Relaxed structures: Pnma PtSi(100) on P4/nmm InBi(001)

6 cells of PtSi(100) on 5 of InBi(001), with [010] along [110]; the film is strained by −3.3% and −4.6% in the plane and +4.7% along its normal. The learned potential PET-MAD placed the film on the substrate, for up to three pairs of terminations. DFT then relaxed up to 6 Å on each side of the interface, with the rest of the substrate held and the rest of the film rigid, and the same atoms of each slab alone.

The interface (30 Bi, 30 In, 60 Pt and 60 Si atoms), relaxed in r2SCAN+rVV10:
180
Lattice="4.8673 4.8673 0 -14.602 9.7347 0 0 0 43.2" pbc="T T F"
Bi 0.013 2.441 6.98
Bi -9.722 7.308 6.98
Bi -4.854 7.308 6.98
Bi 0.013 7.308 6.98
Bi -9.721 12.176 6.98
In 0.003 0.005 8.769
In -2.421 2.437 8.766
In -4.865 4.872 8.769
In 0.003 4.872 8.769
In -7.288 7.305 8.766
In -2.421 7.305 8.766
In -9.732 9.74 8.769
In -4.865 9.74 8.769
In -12.155 12.172 8.766
In -7.288 12.172 8.766
Bi -7.302 4.871 10.651
Bi -2.435 4.871 10.651
Bi 2.433 4.871 10.651
Bi -12.169 9.739 10.651
Bi -7.302 9.739 10.651
Bi 0 2.434 11.975
Bi -9.735 7.301 11.975
Bi -4.867 7.301 11.975
Bi 0 7.301 11.975
Bi -9.735 12.168 11.975
In 0 0 13.873
In -2.434 2.434 13.873
In 2.434 2.434 13.873
In -4.867 4.867 13.873
In 0 4.867 13.873
In -7.301 7.301 13.873
In -2.434 7.301 13.873
In -9.735 9.735 13.873
In -4.867 9.735 13.873
In -7.301 12.168 13.873
Bi -7.301 4.867 15.77
Bi -2.434 4.867 15.77
Bi 2.434 4.867 15.77
Bi -12.168 9.735 15.77
Bi -7.301 9.735 15.77
Bi -0.112 2.094 17.213
Bi -10.234 7.265 17.508
Bi -9.307 11.583 17.624
Bi -4.67 6.927 17.671
Bi -0.456 7.811 17.724
In -7.434 7.994 18.441
In -0.339 4.948 18.672
In -4.095 9.749 18.686
In -12.077 12.176 18.65
In -2.606 2.765 18.866
In -9.642 14.278 18.963
In -5.995 5.275 19.81
In -10.048 9.688 19.82
In -7.333 12.386 19.83
In -2.573 7.369 19.901
Bi 2.274 5.002 20.366
Bi -2.408 4.633 21.249
Bi -6.27 9.065 21.221
Bi -12.901 10.624 21.313
Bi -8.773 6.601 21.355
Si -5.454 5.498 22.419
Si -9.511 9.656 22.445
Si -2.94 7.972 22.461
Si -7.149 12.045 22.463
Si -1.436 1.368 22.583
Si 1.101 3.951 22.601
Pt -1.073 3.56 23.414
Pt -5.121 7.66 23.384
Pt -7.585 5.247 23.511
Pt -11.632 9.294 23.497
Pt -9.224 11.73 23.509
Pt -3.929 4.007 23.598
Pt -1.473 6.431 23.612
Pt -7.958 8.133 23.634
Pt 1.326 6.057 23.671
Pt -14.471 9.654 23.653
Pt -5.586 10.519 23.654
Pt -12.019 12.133 23.672
Si -3.611 6.15 24.503
Si -10.104 7.798 24.534
Si -1.176 8.544 24.521
Si 0.446 2.055 24.58
Si 2.876 4.518 24.636
Si -7.727 10.264 24.604
Si -6.84 6.931 25.41
Si -4.417 9.352 25.422
Si -2.801 2.868 25.453
Si -0.345 5.319 25.466
Si -10.88 10.992 25.463
Si -8.476 13.392 25.461
Pt -0.634 3.154 26.432
Pt -7.134 4.778 26.414
Pt -4.7 7.202 26.402
Pt -11.181 8.828 26.449
Pt -4.354 4.43 26.539
Pt -8.399 8.479 26.539
Pt -5.964 10.913 26.548
Pt -8.75 11.261 26.543
Pt -0.285 0.37 26.567
Pt 2.151 2.808 26.571
Pt 1.801 5.596 26.574
Pt -1.922 6.858 26.565
Si -2.2 4.701 27.51
Si -8.675 6.329 27.513
Si 0.217 7.169 27.537
Si -6.242 8.755 27.512
Si -12.73 10.383 27.519
Si -10.316 12.837 27.546
Si -1.393 1.471 28.402
Si 1.041 3.904 28.402
Si -5.449 5.527 28.402
Si -3.015 7.96 28.402
Si -9.505 9.583 28.402
Si -7.071 12.017 28.402
Pt -1.118 3.638 29.386
Pt -7.608 5.261 29.386
Pt 1.316 6.072 29.386
Pt -5.174 7.694 29.386
Pt -11.664 9.317 29.386
Pt -9.23 11.751 29.386
Pt -3.888 3.974 29.473
Pt -1.455 6.408 29.473
Pt -7.945 8.03 29.473
Pt -14.434 9.653 29.473
Pt -5.511 10.464 29.473
Pt -12.001 12.087 29.473
Si 0.44 2.085 30.453
Si 2.874 4.518 30.453
Si -3.616 6.141 30.453
Si -10.105 7.763 30.453
Si -1.182 8.575 30.453
Si -7.672 10.197 30.453
Si -2.825 2.915 31.367
Si -0.392 5.348 31.367
Si -6.882 6.971 31.367
Si -4.448 9.405 31.367
Si -10.938 11.027 31.367
Si -8.504 13.461 31.367
Pt -0.666 3.19 32.299
Pt -7.156 4.812 32.299
Pt 1.767 5.623 32.299
Pt -4.723 7.246 32.299
Pt -11.212 8.868 32.299
Pt -8.779 11.302 32.299
Pt -0.324 0.416 32.383
Pt 2.109 2.85 32.383
Pt -4.38 4.472 32.383
Pt -1.947 6.906 32.383
Pt -8.437 8.528 32.383
Pt -6.003 10.962 32.383
Si -2.223 4.748 33.451
Si -8.713 6.37 33.451
Si 0.21 7.181 33.451
Si -6.279 8.804 33.451
Si -12.769 10.426 33.451
Si -10.335 12.86 33.451
Si -1.376 1.463 34.318
Si 1.057 3.897 34.318
Si -5.433 5.519 34.318
Si -2.999 7.953 34.318
Si -9.489 9.575 34.318
Si -7.055 12.009 34.318
Pt -1.069 3.587 35.232
Pt -7.559 5.209 35.232
Pt 1.365 6.021 35.232
Pt -5.125 7.643 35.232
Pt -11.615 9.265 35.232
Pt -9.181 11.699 35.232
Pt -3.9 3.98 35.354
Pt -1.467 6.414 35.354
Pt -7.956 8.037 35.354
Pt -14.446 9.659 35.354
Pt -5.523 10.47 35.354
Pt -12.013 12.093 35.354
Si 0.437 2.08 36.259
Si 2.871 4.513 36.259
Si -3.619 6.136 36.259
Si -10.109 7.758 36.259
Si -1.185 8.569 36.259
Si -7.675 10.192 36.259

The strained slab of Pnma PtSi(100) alone (60 Pt and 60 Si atoms), relaxed in r2SCAN+rVV10:
120
Lattice="4.8673 4.8673 0 -14.602 9.7347 0 0 0 26.88" pbc="T T F"
Si 1.04 3.837 6.648
Si -5.45 5.46 6.646
Si -7.072 11.949 6.646
Si -1.41 1.419 6.663
Si -3.033 7.908 6.661
Si -9.522 9.53 6.661
Pt -1.131 3.589 7.509
Pt -7.621 5.212 7.505
Pt 1.285 6.006 7.51
Pt -5.205 7.628 7.508
Pt -11.694 9.251 7.508
Pt -9.243 11.701 7.505
Pt -3.97 3.985 7.777
Pt -1.546 6.428 7.773
Pt -8.036 8.05 7.773
Pt -5.591 10.475 7.777
Pt -12.081 12.097 7.777
Pt -9.658 14.54 7.772
Si 0.37 2.082 8.625
Si 2.801 4.513 8.626
Si -3.69 6.135 8.625
Si -10.179 7.758 8.626
Si -1.254 8.573 8.623
Si -7.743 10.195 8.624
Si -2.767 2.798 9.482
Si -0.334 5.233 9.474
Si -6.823 6.855 9.474
Si -4.388 9.288 9.482
Si -10.878 10.91 9.482
Si -8.446 13.345 9.474
Pt -0.621 3.092 10.578
Pt 1.809 5.523 10.579
Pt -4.681 7.145 10.579
Pt -11.171 8.768 10.579
Pt -2.243 9.582 10.578
Pt -8.733 11.204 10.578
Pt -0.277 0.311 10.659
Pt 2.159 2.743 10.663
Pt -4.33 4.366 10.663
Pt -1.9 6.801 10.66
Pt -8.39 8.424 10.659
Pt -5.953 10.855 10.663
Si -2.181 4.651 11.584
Si -8.67 6.273 11.584
Si 0.249 7.082 11.584
Si -6.24 8.704 11.584
Si -12.73 10.327 11.584
Si -10.293 12.763 11.584
Si -1.39 1.418 12.48
Si 1.043 3.852 12.48
Si -5.446 5.474 12.48
Si -3.013 7.908 12.48
Si -9.502 9.53 12.48
Si -7.069 11.964 12.48
Pt -1.115 3.586 13.464
Pt -7.605 5.208 13.464
Pt 1.318 6.02 13.464
Pt -5.172 7.642 13.464
Pt -11.661 9.264 13.464
Pt -9.228 11.698 13.464
Pt -3.886 3.922 13.551
Pt -1.452 6.356 13.551
Pt -7.942 7.978 13.551
Pt -5.508 10.412 13.551
Pt -11.998 12.034 13.551
Pt -9.564 14.468 13.551
Si 0.443 2.032 14.531
Si 2.877 4.466 14.531
Si -3.613 6.088 14.531
Si -10.103 7.711 14.531
Si -1.179 8.522 14.531
Si -7.669 10.145 14.531
Si -2.823 2.862 15.445
Si -0.389 5.296 15.445
Si -6.879 6.918 15.445
Si -4.445 9.352 15.445
Si -10.935 10.975 15.445
Si -8.501 13.408 15.445
Pt -0.664 3.137 16.377
Pt 1.77 5.571 16.377
Pt -4.72 7.193 16.377
Pt -11.21 8.816 16.377
Pt -2.286 9.627 16.377
Pt -8.776 11.249 16.377
Pt -0.322 0.363 16.461
Pt 2.112 2.797 16.461
Pt -4.378 4.42 16.461
Pt -1.944 6.853 16.461
Pt -8.434 8.476 16.461
Pt -6 10.909 16.461
Si -2.221 4.695 17.529
Si -8.71 6.318 17.529
Si 0.213 7.129 17.529
Si -6.277 8.751 17.529
Si -12.767 10.374 17.529
Si -10.333 12.807 17.529
Si -1.374 1.411 18.396
Si 1.06 3.844 18.396
Si -5.43 5.467 18.396
Si -2.996 7.901 18.396
Si -9.486 9.523 18.396
Si -7.053 11.957 18.396
Pt -1.066 3.534 19.31
Pt -7.556 5.157 19.31
Pt 1.367 5.968 19.31
Pt -5.123 7.59 19.31
Pt -11.612 9.213 19.31
Pt -9.179 11.647 19.31
Pt -3.898 3.928 19.432
Pt -1.464 6.362 19.432
Pt -7.954 7.984 19.432
Pt -5.52 10.418 19.432
Pt -12.01 12.04 19.432
Pt -9.576 14.474 19.432
Si 0.44 2.027 20.337
Si 2.873 4.461 20.337
Si -3.616 6.083 20.337
Si -10.106 7.706 20.337
Si -1.183 8.517 20.337
Si -7.673 10.14 20.337
